Relaxed surfaces of AlOF (Pmmn)

Miller indices refer to the conventional cell with roughly a = 3.7 Å, b = 2.8 Å, c = 6.0 Å. A slab's termination, or an adsorbate's site, needn't be the most stable one. Unless it was free, the lattice is the bulk crystal's, which may come from another functional.

A (001) slab (6 Al, 6 F and 6 O atoms), relaxed in r2SCAN:
18
Lattice="2.8418 0 0 0 3.6442 0 0 0 29.6095" pbc="T T F"
F 0.71 0.911 6.96
Al 2.131 0.911 8.113
O 2.131 2.733 8.452
O 0.71 0.911 9.447
Al 0.71 2.733 9.786
F 2.131 2.733 10.939
F 0.71 0.911 12.815
Al 2.131 0.911 13.969
O 2.131 2.733 14.309
O 0.71 0.911 15.301
Al 0.71 2.733 15.64
F 2.131 2.733 16.795
F 0.71 0.911 18.67
Al 2.131 0.911 19.824
O 2.131 2.733 20.163
O 0.71 0.911 21.157
Al 0.71 2.733 21.496
F 2.131 2.733 22.65
